Relaxed structures from a DFT study of these cases:
- an O vacancy with added N near the interface of amorphous Al2O3 on amorphous InGaZn4O7
- an O vacancy near the interface of amorphous Al2O3 on amorphous InGaZn4O7

They can include metastable forms and reference structures, such as a clean host or a free molecule. Learned potentials proposed many of the starting structures, and made any amorphous part.

A periodic cell (Al52Ga11In11NO154Zn44, charge +3), relaxed in r2SCAN:
273
Lattice="11 0 0 0 11 0 0 0 25.5228" pbc="T T T"
Al 3.621 1.355 0.037
Zn 3.564 4.402 0.046
Zn 0.556 1.344 0.191
O 5.527 3.93 0.172
O 8.538 7.735 0.178
Al 10.672 4.586 0.367
Zn 2.248 6.952 0.36
Zn 10.501 7.892 0.432
Zn 5.083 8.637 0.378
Ga 6.644 0.493 0.511
In 7.525 5.808 0.64
O 6.985 9.718 0.596
O 3.199 8.828 0.79
Zn 8.615 2.318 1.402
O 2.986 5.598 1.452
O 6.011 7.196 1.452
O 3.954 1.877 1.702
O 10.422 1.566 1.835
O 6.878 1.365 2.119
O 7.761 4.002 2.061
O 0.867 7.598 2.111
In 7.743 8.453 2.13
O 10.839 4.479 2.168
In 5.711 3.196 2.257
Zn 4.458 6.508 2.383
Zn 1.354 5.704 2.595
O 8.731 6.64 2.632
Zn 2.362 8.872 2.615
Zn 10.687 10.898 2.761
Ga 3.049 0.954 3.03
O 9.535 9.367 2.993
O 1.666 10.672 3.037
Zn 0.328 2.774 3.175
O 4.875 4.867 3.337
Zn 10.466 7.652 3.515
In 8.955 4.816 3.633
O 3.795 7.893 3.643
O 6.957 9.594 3.694
Zn 6.322 0.607 3.832
O 2.157 2.408 3.838
O 4.393 10.976 3.827
O 5.511 2.478 4.374
Zn 5.261 8.94 4.426
O 1.951 5.46 4.475
In 3.428 3.849 4.644
Ga 8.677 9.994 4.639
O 10.198 3.353 4.737
O 10.302 0.162 4.808
Zn 5.745 5.756 4.836
O 0.951 8.381 4.867
O 9.963 6.314 5.097
Zn 2.627 7.292 5.108
Zn 1.095 10.339 5.055
O 7.566 5.005 5.269
O 7.696 0.442 5.378
O 6.357 7.377 5.614
Zn 4.277 0.536 5.681
In 0.38 4.816 5.774
Zn 9.439 1.568 5.908
Ga 8.145 6.836 5.928
O 8.916 8.651 5.893
In 6.461 3.231 6.143
O 4.664 4.624 6.095
O 2.425 0.198 6.199
O 5.029 9.746 6.197
In 10.787 7.942 6.595
O 1.828 3.564 6.694
O 3.316 7.69 6.889
Zn 6.623 10.783 6.876
O 5.395 1.442 7.028
Zn 1.516 1.652 6.963
O 8.206 2.459 7.147
Zn 5.355 8.149 7.26
Zn 2.83 9.581 7.409
O 0.603 6.146 7.472
O 10.71 1.466 7.582
O 0.858 9.322 7.655
O 8.713 6.805 7.76
Zn 4.703 5.113 7.956
O 6.289 4.036 8.201
Zn 2.336 6.811 8.29
O 6.655 9.537 8.376
Ga 1.997 3.818 8.544
Zn 4.235 1.165 8.554
Zn 9.752 2.848 8.567
O 5.621 6.734 8.554
Zn 0.074 10.803 8.565
Zn 7.018 2.334 8.763
O 2.588 2.101 8.925
Zn 7.345 5.573 8.865
Zn 10.304 5.699 8.98
O 3.851 10.277 8.956
O 3.168 5.084 9.136
In 8.271 8.44 9.072
O 8.853 4.434 9.374
O 0.456 3.972 9.509
O 9.472 10.067 9.549
O 5.697 1.403 9.9
O 2.507 7.559 10.016
Zn 5.639 10.196 10.043
O 8.579 2.001 10.067
O 1.126 10.914 10.223
O 10.512 7.071 10.331
O 7.543 7.021 10.423
Zn 5.531 7.253 10.419
Ga 8.528 0.284 10.68
In 2.812 9.568 10.708
In 2.095 1.65 10.943
Ga 8.47 3.639 11.128
Zn 3.493 5.192 11.16
Ga 1.139 7.166 11.16
O 4.767 8.826 11.249
Zn 10.711 9.77 11.205
O 7.152 10.285 11.246
Ga 5.447 2.479 11.348
O 6.654 3.892 11.339
Zn 0.432 4.359 11.473
O 3.764 3.26 11.631
Zn 8.998 6.905 11.733
O 3.413 0.314 11.838
O 9.621 4.896 11.904
O 4.978 6.139 11.998
O 1.176 8.793 12.013
O 9.72 0.211 12.076
O 0.668 2.548 12.169
O 1.749 5.694 12.213
O 9.354 8.616 12.617
Zn 6.545 5.28 12.773
O 8.522 2.599 12.924
Ga 10.138 1.712 12.96
Zn 4.728 7.865 12.995
Zn 7.717 9.597 12.976
O 5.621 1.599 13.07
Al 4.069 0.635 13.418
Zn 10.98 8.717 13.643
Zn 4.259 3.438 13.679
O 8.029 6.191 13.678
Zn 9.749 5.302 13.833
O 2.994 7.681 13.874
Ga 7.118 2.274 14.099
Al 1.978 6.234 14.129
O 6.35 8.393 14.055
O 3.162 1.897 14.199
Zn 1.405 2.605 14.185
O 0.207 6.856 14.245
O 6.205 3.957 14.277
O 4.198 10.124 14.373
O 10.935 1.346 14.522
O 0.101 4.142 14.477
O 7.182 10.754 14.542
N 3.362 4.944 14.606
O 1.21 9.788 14.744
Al 2.816 9.066 14.935
Al 7.5 7.314 14.975
Al 5.784 9.824 15.22
Al 0.241 0.015 15.573
O 4.194 5.566 15.6
O 7.824 1.905 15.808
O 8.96 7.742 15.938
O 9.617 10.375 15.922
Al 8.06 0.186 16.008
Al 6.05 4.63 15.968
O 1.788 6.213 16.044
O 6.48 6.376 16.066
Al 0.118 6.887 16.051
Al 10.992 3.967 16.21
O 1.64 3.137 16.287
O 4.805 3.233 16.342
Al 3.196 3.991 16.351
O 5.393 0.169 16.569
O 3.113 8.487 16.571
O 6.394 8.896 16.63
O 10.226 5.531 16.715
O 7.562 4.243 16.877
O 0.278 8.359 17.04
Al 9.61 8.978 17.014
O 0.855 0.479 17.074
O 9.978 3.018 17.228
Al 4.989 1.731 17.28
Al 3.219 6.523 17.3
Al 8.092 2.623 17.497
Al 1.609 1.891 17.602
Al 8.685 5.391 17.617
Al 6.294 7.412 17.683
Al 1.862 8.757 17.837
O 7.734 10.946 17.751
O 3.324 1.521 17.936
O 3.033 4.75 17.898
Al 6.092 10.197 17.982
O 4.875 6.474 18.22
O 6.332 2.395 18.272
O 7.698 6.595 18.457
O 2.299 7.249 18.604
O 9.465 9.447 18.706
O 1.143 2.931 18.938
O 2.227 10.088 18.881
O 8.906 1.888 18.992
O 5.808 8.757 18.995
Al 10.256 3.105 19.125
O 9.144 4.579 19.159
Al 8.957 0.146 19.25
O 5.142 0.194 19.302
Al 3.365 0.363 19.31
Al 2.524 4.209 19.526
Al 5.795 3.133 19.765
Al 5.123 5.974 19.948
O 6.42 4.762 20.025
O 3.975 3.116 20.077
O 1.096 5.293 20.05
Al 9.98 8.536 20.096
Al 8.105 5.655 20.169
O 0.701 8.433 20.173
O 10.688 0.261 20.291
Al 1.962 6.986 20.329
O 9.216 7.055 20.433
Al 1.187 10.16 20.472
O 3.527 5.591 20.568
Al 4.981 8.658 20.565
O 7.769 10.826 20.563
O 2.462 0.449 20.831
Al 6.131 0.373 20.901
O 10.543 3.033 20.948
O 3.256 8.356 20.969
O 5.807 7.161 21.114
O 5.92 2.1 21.181
Al 0.564 4.376 21.437
O 5.271 10.005 21.636
Al 10.744 1.437 21.696
O 9.529 9.204 21.681
Al 4.246 2.646 21.852
O 2.198 3.772 22.023
O 8.377 5.553 22.027
O 1.809 6.631 22.132
Al 9.007 7.304 22.193
Al 8.405 10.491 22.249
O 0.953 10.082 22.396
O 9.229 1.138 22.541
Al 3.277 5.351 22.495
Al 2.35 0.339 22.623
Al 2.944 8.085 22.747
O 3.969 1.164 22.792
O 4.704 4.109 22.797
O 6.824 0.329 22.975
O 1.065 1.638 22.962
O 10.787 4.804 22.981
Al 5.952 7.227 23.049
O 7.602 7.958 22.976
O 4.194 6.847 23.121
Al 8.952 4.583 23.349
O 10.417 7.486 23.282
O 7.541 3.392 23.398
Al 10.602 9.312 23.396
Al 5.058 10.567 23.39
O 3.255 9.851 23.5
Al 7.882 1.672 23.551
Al 0.806 6.356 23.666
Al 1.643 3.283 23.785
O 8.944 9.945 23.922
Al 6.027 4.234 23.985
O 2.278 5.1 24.085
O 5.742 8.872 24.092
O 6.516 5.9 24.186
O 1.924 7.866 24.227
Al 7.677 8.877 24.556
O 3.029 2.75 24.759
Al 2.111 9.568 25.023
O 5.048 0.413 25.092
O 0.404 3.177 25.133
O 9.065 4.736 25.136
O 0.285 9.532 25.113
O 8.004 1.478 25.276
O 0.341 6.148 25.444
O 2.174 0.324 25.513

A periodic cell (Al52Ga11In11NO154Zn44, charge +4, net moment 1 μB), relaxed in r2SCAN:
273
Lattice="11 0 0 0 11 0 0 0 25.5228" pbc="T T T"
Al 3.612 1.363 0.025
Zn 3.525 4.396 0.062
Zn 0.543 1.35 0.213
O 5.497 3.946 0.192
O 8.533 7.76 0.169
Al 10.658 4.588 0.362
Zn 2.216 6.991 0.401
Zn 10.487 7.916 0.441
Zn 5.075 8.657 0.368
Ga 6.629 0.504 0.504
O 6.967 9.726 0.578
In 7.529 5.83 0.676
O 3.192 8.853 0.784
Zn 8.6 2.323 1.41
O 2.97 5.608 1.447
O 5.998 7.216 1.443
O 3.932 1.892 1.689
O 10.408 1.57 1.84
O 6.86 1.367 2.115
O 7.745 3.998 2.075
O 0.869 7.608 2.104
In 7.733 8.472 2.123
O 10.831 4.479 2.164
In 5.697 3.201 2.268
Zn 4.454 6.508 2.377
Zn 1.343 5.7 2.597
O 8.698 6.633 2.604
Zn 2.369 8.889 2.621
Zn 10.676 10.9 2.763
Ga 3.043 0.964 3.026
O 9.531 9.361 2.993
O 1.657 10.684 3.024
Zn 0.321 2.777 3.178
O 4.864 4.873 3.343
Zn 10.469 7.656 3.51
In 8.944 4.819 3.634
O 3.795 7.899 3.633
O 6.958 9.605 3.7
Zn 6.318 0.608 3.83
O 2.15 2.413 3.841
O 4.386 10.978 3.813
O 5.501 2.475 4.379
Zn 5.259 8.941 4.425
O 1.947 5.465 4.471
Ga 8.676 9.992 4.646
O 10.189 3.354 4.739
In 3.42 3.853 4.656
O 10.3 0.159 4.808
Zn 5.743 5.757 4.839
O 0.957 8.386 4.855
Zn 1.101 10.344 5.041
O 9.957 6.322 5.074
Zn 2.632 7.293 5.099
O 7.564 5.003 5.278
O 7.701 0.449 5.384
O 6.359 7.38 5.613
Zn 4.284 0.545 5.667
In 0.374 4.819 5.761
Zn 9.435 1.568 5.907
Ga 8.143 6.835 5.931
O 8.916 8.651 5.905
In 6.457 3.23 6.148
O 4.669 4.621 6.103
O 2.43 0.201 6.187
O 5.022 9.748 6.193
In 10.796 7.952 6.582
O 1.836 3.566 6.673
Zn 1.511 1.657 6.923
O 3.33 7.682 6.876
Zn 6.621 10.775 6.877
O 5.404 1.438 7.021
O 8.211 2.464 7.16
Zn 5.361 8.146 7.261
Zn 2.85 9.582 7.388
O 0.602 6.147 7.454
O 10.712 1.47 7.563
O 0.877 9.309 7.657
O 8.715 6.787 7.764
Zn 4.711 5.119 7.959
O 6.293 4.028 8.216
Zn 2.337 6.811 8.268
O 6.662 9.515 8.364
Zn 4.242 1.163 8.541
Ga 2.003 3.809 8.522
Zn 0.085 10.806 8.53
Zn 9.764 2.845 8.578
O 5.628 6.731 8.565
Zn 7.035 2.327 8.771
O 2.605 2.106 8.924
Zn 7.345 5.567 8.876
Zn 10.29 5.698 8.941
O 3.869 10.274 8.943
O 3.162 5.078 9.128
In 8.273 8.428 9.074
O 8.853 4.431 9.41
O 0.445 3.953 9.466
O 9.481 10.063 9.534
O 5.708 1.397 9.89
O 2.522 7.559 9.991
Zn 5.644 10.182 10.034
O 8.603 1.988 10.091
O 1.145 10.92 10.19
O 10.52 7.045 10.318
O 7.551 7.011 10.438
Zn 5.545 7.256 10.438
Ga 8.552 0.266 10.698
In 2.83 9.569 10.678
In 2.111 1.644 10.931
Ga 8.489 3.625 11.145
Zn 3.511 5.173 11.128
Ga 1.154 7.165 11.124
Zn 10.743 9.761 11.127
O 7.156 10.287 11.237
Ga 5.46 2.451 11.346
O 4.756 8.814 11.28
O 6.677 3.854 11.395
Zn 0.428 4.341 11.412
O 3.787 3.248 11.648
Zn 9.028 6.869 11.723
O 3.404 0.303 11.847
O 9.64 4.871 11.959
O 4.981 6.097 12.012
O 1.187 8.791 11.983
O 9.773 0.181 12.082
O 0.704 2.557 12.176
O 1.725 5.672 12.161
O 9.322 8.591 12.581
Zn 6.566 5.276 12.786
Ga 10.198 1.686 12.944
Zn 7.664 9.516 12.934
O 8.578 2.584 12.965
Zn 4.624 7.805 12.983
O 5.653 1.533 13.052
Al 4.086 0.58 13.42
Zn 10.951 8.801 13.566
Zn 4.274 3.402 13.668
O 8.043 6.125 13.76
Zn 9.796 5.271 13.879
O 2.881 7.511 13.903
O 6.315 8.315 14.047
Ga 7.128 2.231 14.058
Al 1.718 6.066 14.071
O 3.241 1.881 14.221
Zn 1.492 2.645 14.214
O 0.126 6.967 14.236
O 6.187 3.898 14.293
O 0.547 4.455 14.405
O 4.166 10.029 14.358
O 10.986 1.439 14.543
O 7.168 10.687 14.524
N 3.449 5.062 14.552
O 1.21 9.797 14.714
Al 2.764 8.956 14.907
Al 7.48 7.285 15.005
Al 5.772 9.739 15.184
Al 0.278 0.048 15.538
O 4.042 5.406 15.589
O 7.826 1.882 15.814
O 8.968 7.836 15.931
O 9.636 10.441 15.892
Al 8.043 0.159 15.965
Al 6.156 4.523 15.986
Al 10.883 7.049 15.996
O 6.448 6.284 16.067
O 1.858 3.169 16.239
Al 0.51 4.47 16.247
O 1.542 6.042 16.185
O 5.424 0.083 16.535
O 5.006 3.186 16.519
O 10.057 5.596 16.516
O 3.039 8.345 16.536
O 6.391 8.801 16.607
O 7.662 4.163 16.879
O 0.252 8.423 17.045
Al 9.602 9.086 17.024
O 0.855 0.519 17.057
Al 3.36 3.309 17.089
O 10.635 3.292 17.293
Al 5.182 1.555 17.442
Al 3.084 6.366 17.37
Al 1.01 2.132 17.495
Al 7.994 2.545 17.511
Al 8.678 5.4 17.595
Al 6.222 7.333 17.669
O 7.722 10.933 17.722
Al 1.862 8.73 17.837
O 3.434 1.695 17.872
Al 6.107 10.098 17.937
O 3.009 4.66 18.086
O 4.808 6.413 18.223
O 6.455 2.353 18.427
O 7.657 6.573 18.436
O 2.25 7.223 18.634
O 9.156 1.907 18.706
O 9.467 9.501 18.713
O 2.234 10.114 18.819
O 5.742 8.73 18.979
O 1.267 2.806 19.118
O 9.14 4.608 19.133
Al 9.035 0.201 19.235
O 5.116 0.268 19.162
Al 3.268 0.49 19.217
Al 10.357 3.262 19.157
Al 2.496 4.14 19.776
Al 5.832 3.162 19.854
O 6.411 4.793 20.042
Al 5.076 5.974 19.969
O 1.009 5.294 20.053
Al 9.966 8.567 20.092
O 4.027 3.084 20.159
Al 8.091 5.688 20.156
O 0.686 8.469 20.154
O 10.686 0.306 20.282
Al 1.905 6.996 20.35
O 9.198 7.084 20.408
Al 1.192 10.186 20.448
O 7.798 10.941 20.513
O 3.498 5.579 20.62
Al 4.929 8.657 20.561
O 2.475 0.45 20.801
Al 6.126 0.382 20.803
O 10.471 3.091 20.967
O 3.218 8.353 20.976
O 5.769 7.173 21.113
O 5.982 2.087 21.224
Al 0.471 4.451 21.485
O 5.267 10.045 21.562
Al 10.738 1.481 21.691
O 9.492 9.236 21.654
Al 4.336 2.609 21.913
O 2.129 3.827 21.951
O 8.367 5.574 22.004
O 1.765 6.639 22.139
Al 8.991 7.331 22.18
Al 8.398 10.535 22.237
O 0.935 10.108 22.373
O 9.223 1.173 22.537
Al 3.251 5.356 22.518
Al 2.346 0.34 22.601
O 3.976 1.14 22.79
O 4.688 4.105 22.82
Al 2.925 8.086 22.759
O 1.078 1.666 22.921
O 6.831 0.314 22.984
O 10.725 4.847 23.025
O 7.585 7.968 22.968
O 4.174 6.844 23.129
Al 5.937 7.233 23.057
O 10.404 7.52 23.262
O 7.506 3.407 23.404
Al 8.888 4.625 23.373
Al 10.594 9.339 23.395
Al 5.064 10.573 23.366
O 3.243 9.849 23.476
Al 7.868 1.687 23.556
Al 0.777 6.379 23.688
Al 1.63 3.282 23.774
O 8.942 9.965 23.905
Al 6.005 4.251 24.024
O 2.242 5.084 24.069
O 5.719 8.884 24.065
O 6.524 5.909 24.185
O 1.911 7.867 24.237
Al 7.674 8.897 24.542
O 3.035 2.754 24.721
Al 2.104 9.583 25.018
O 5.039 0.42 25.077
O 0.397 3.178 25.125
O 0.28 9.548 25.105
O 9.037 4.74 25.157
O 7.993 1.492 25.277
O 2.161 0.342 25.482
O 0.317 6.161 25.451

A periodic cell (Al52Ga11In11NO154Zn44, charge +2, net moment 1 μB), relaxed in r2SCAN:
273
Lattice="11 0 0 0 11 0 0 0 25.5228" pbc="T T T"
Al 3.598 1.356 0.02
Zn 3.514 4.386 0.063
Zn 0.533 1.345 0.22
O 5.488 3.934 0.192
O 8.527 7.756 0.152
Al 10.648 4.582 0.352
Zn 2.193 6.992 0.408
Zn 5.061 8.648 0.361
Ga 6.616 0.498 0.506
Zn 10.474 7.911 0.456
O 6.961 9.721 0.561
In 7.527 5.82 0.684
O 3.178 8.853 0.779
Zn 8.591 2.306 1.427
O 2.959 5.604 1.438
O 5.979 7.206 1.415
O 3.915 1.891 1.678
O 10.403 1.563 1.84
O 6.844 1.36 2.115
O 7.739 3.978 2.08
O 10.83 4.473 2.146
O 0.86 7.602 2.093
In 7.721 8.458 2.114
In 5.683 3.196 2.283
Zn 4.442 6.514 2.377
Zn 1.337 5.69 2.6
O 8.666 6.601 2.559
Zn 2.358 8.897 2.63
Zn 10.677 10.896 2.788
Ga 3.039 0.966 3.034
O 9.523 9.35 2.967
O 1.653 10.688 3.023
Zn 0.326 2.779 3.176
O 4.86 4.884 3.331
Zn 10.48 7.679 3.532
In 8.941 4.817 3.636
O 3.782 7.904 3.622
O 6.942 9.572 3.671
Zn 6.308 0.609 3.842
O 2.154 2.429 3.823
O 4.387 10.982 3.798
O 5.468 2.505 4.389
Zn 5.245 8.952 4.441
O 1.947 5.456 4.459
Ga 8.646 9.996 4.628
O 10.201 3.366 4.722
In 3.435 3.844 4.677
O 10.286 0.15 4.801
Zn 5.748 5.755 4.832
O 0.946 8.386 4.846
O 9.961 6.317 5.041
Zn 2.621 7.284 5.092
Zn 1.075 10.341 5.096
O 7.57 5.006 5.278
O 7.665 0.435 5.354
O 6.368 7.383 5.584
Zn 4.289 0.555 5.663
In 0.379 4.821 5.762
Zn 9.436 1.573 5.906
Ga 8.144 6.843 5.925
O 8.928 8.643 5.861
O 4.668 4.657 6.106
O 2.435 0.228 6.169
In 6.46 3.239 6.183
O 4.993 9.752 6.207
In 10.791 7.957 6.596
O 1.849 3.577 6.673
O 3.298 7.664 6.854
Zn 6.612 10.791 6.877
O 5.398 1.459 7.017
Zn 1.532 1.661 6.967
O 8.225 2.471 7.155
Zn 5.369 8.128 7.24
O 0.593 6.151 7.449
Zn 2.909 9.585 7.353
O 10.735 1.476 7.584
O 0.887 9.364 7.587
O 8.741 6.821 7.751
Zn 4.723 5.155 7.971
O 6.277 4.035 8.231
Zn 2.341 6.821 8.271
O 6.717 9.598 8.386
Ga 2.014 3.827 8.526
Zn 4.262 1.175 8.551
Zn 9.745 2.851 8.552
O 5.647 6.768 8.578
Zn 0.106 10.815 8.55
Zn 7.041 2.345 8.783
O 2.616 2.121 8.92
Zn 7.345 5.581 8.873
O 3.872 10.291 8.936
Zn 10.301 5.705 8.964
O 3.165 5.1 9.135
In 8.273 8.454 9.077
O 8.859 4.442 9.402
O 0.459 3.972 9.47
O 9.515 10.065 9.562
O 5.718 1.399 9.906
O 2.514 7.589 9.982
Zn 5.667 10.205 10.039
O 8.62 2.001 10.103
O 1.166 10.933 10.208
O 10.55 7.054 10.332
O 7.584 7.036 10.446
Zn 5.574 7.289 10.439
Ga 8.568 0.277 10.705
In 2.854 9.585 10.677
In 2.139 1.66 10.938
Ga 8.507 3.644 11.14
Zn 3.534 5.179 11.134
Ga 1.181 7.176 11.149
Zn 10.762 9.778 11.161
O 4.769 8.834 11.29
O 7.18 10.298 11.26
Ga 5.478 2.456 11.366
O 6.695 3.86 11.4
Zn 0.457 4.357 11.419
O 3.799 3.25 11.635
Zn 9.052 6.889 11.733
O 3.449 0.322 11.831
O 9.665 4.884 11.947
O 5.006 6.115 11.986
O 1.211 8.807 11.999
O 9.784 0.204 12.097
O 0.719 2.567 12.173
O 1.761 5.68 12.167
O 9.356 8.604 12.609
Zn 6.566 5.29 12.786
Zn 7.688 9.522 12.946
Ga 10.209 1.712 12.953
O 8.596 2.62 12.982
Zn 4.624 7.796 12.986
O 5.694 1.539 13.062
Al 4.124 0.598 13.411
Zn 10.99 8.793 13.594
Zn 4.208 3.473 13.677
O 8.071 6.141 13.735
Zn 9.817 5.272 13.873
O 2.897 7.552 13.91
O 6.328 8.307 14.046
Ga 7.132 2.301 14.07
Al 1.806 6.058 14.113
O 3.248 1.869 14.199
Zn 1.512 2.662 14.213
O 6.194 3.943 14.286
O 0.184 6.963 14.256
O 4.19 10.044 14.34
O 0.524 4.442 14.409
O 10.993 1.462 14.551
N 3.398 5.01 14.585
O 7.187 10.655 14.554
O 1.219 9.832 14.732
Al 2.779 8.994 14.901
Al 7.505 7.283 14.988
Al 5.777 9.726 15.181
Al 0.299 0.09 15.561
O 7.833 1.886 15.81
O 3.986 5.26 15.816
O 8.984 7.847 15.921
O 9.661 10.466 15.927
Al 8.061 0.168 15.966
Al 6.062 4.559 15.975
Al 10.895 7.018 16.009
O 6.489 6.298 16.067
O 1.884 3.193 16.213
Al 0.501 4.45 16.239
O 1.508 6.027 16.247
O 5.379 0.062 16.543
O 5.065 3.081 16.474
O 10.014 5.566 16.482
O 3.057 8.39 16.524
O 6.383 8.797 16.615
Al 3.431 3.459 16.933
O 7.577 4.154 16.907
Al 9.629 9.081 17.013
O 0.882 0.558 17.075
O 0.263 8.399 17.062
O 10.72 3.283 17.333
Al 3.104 6.289 17.343
Al 5.11 1.536 17.442
Al 1.169 2.156 17.531
Al 7.912 2.53 17.516
Al 8.641 5.376 17.571
Al 6.229 7.321 17.659
O 7.694 10.942 17.72
Al 1.892 8.71 17.825
O 3.363 1.754 17.853
Al 6.082 10.087 17.916
O 3.028 4.615 18.144
O 4.835 6.386 18.23
O 7.657 6.565 18.447
O 6.4 2.315 18.455
O 2.305 7.208 18.623
O 9.115 1.909 18.686
O 9.449 9.494 18.702
O 2.215 10.108 18.819
O 5.739 8.734 18.985
O 5.056 0.265 19.15
Al 10.352 3.23 19.132
O 9.138 4.593 19.111
Al 9.008 0.199 19.212
Al 3.214 0.522 19.199
O 1.271 2.77 19.198
Al 2.496 4.098 19.791
Al 5.81 3.146 19.872
Al 5.077 5.959 19.97
O 6.408 4.771 20.056
O 1.014 5.29 20.052
Al 8.097 5.67 20.137
O 0.681 8.451 20.143
Al 9.96 8.555 20.074
O 4.016 3.046 20.2
O 10.664 0.297 20.273
Al 1.91 6.976 20.332
O 9.21 7.064 20.402
Al 1.177 10.174 20.434
O 7.774 10.938 20.502
O 3.507 5.554 20.638
Al 4.921 8.65 20.557
Al 6.092 0.37 20.746
O 2.455 0.437 20.802
O 10.432 3.088 20.962
O 3.215 8.342 20.976
O 5.761 7.167 21.115
O 5.982 2.06 21.24
Al 0.451 4.44 21.468
O 9.469 9.225 21.634
O 5.265 10.043 21.555
Al 10.72 1.477 21.675
Al 4.344 2.583 21.936
O 2.104 3.822 21.956
O 8.355 5.566 21.994
O 1.764 6.635 22.133
Al 8.982 7.325 22.166
Al 8.379 10.527 22.225
O 0.918 10.092 22.365
O 9.208 1.162 22.529
Al 3.24 5.342 22.516
Al 2.327 0.325 22.596
O 3.96 1.119 22.801
O 4.679 4.084 22.834
Al 2.918 8.069 22.755
O 1.06 1.655 22.909
O 6.829 0.29 23.019
O 10.711 4.842 23.013
O 7.577 7.96 22.961
O 4.167 6.827 23.133
Al 5.93 7.22 23.052
O 10.398 7.513 23.244
O 7.498 3.393 23.404
Al 8.875 4.619 23.365
Al 10.585 9.327 23.389
Al 5.061 10.563 23.362
O 3.232 9.833 23.468
Al 7.862 1.671 23.562
Al 0.769 6.372 23.679
Al 1.615 3.275 23.762
O 8.94 9.954 23.891
Al 6.001 4.241 24.03
O 2.229 5.076 24.067
O 5.705 8.87 24.055
O 6.525 5.896 24.177
O 1.903 7.855 24.234
Al 7.667 8.894 24.533
O 3.019 2.747 24.714
Al 2.094 9.573 25.01
O 5.024 0.409 25.079
O 0.382 3.169 25.112
O 9.027 4.732 25.148
O 0.271 9.534 25.097
O 7.989 1.485 25.284
O 0.3 6.157 25.437
O 2.146 0.336 25.459
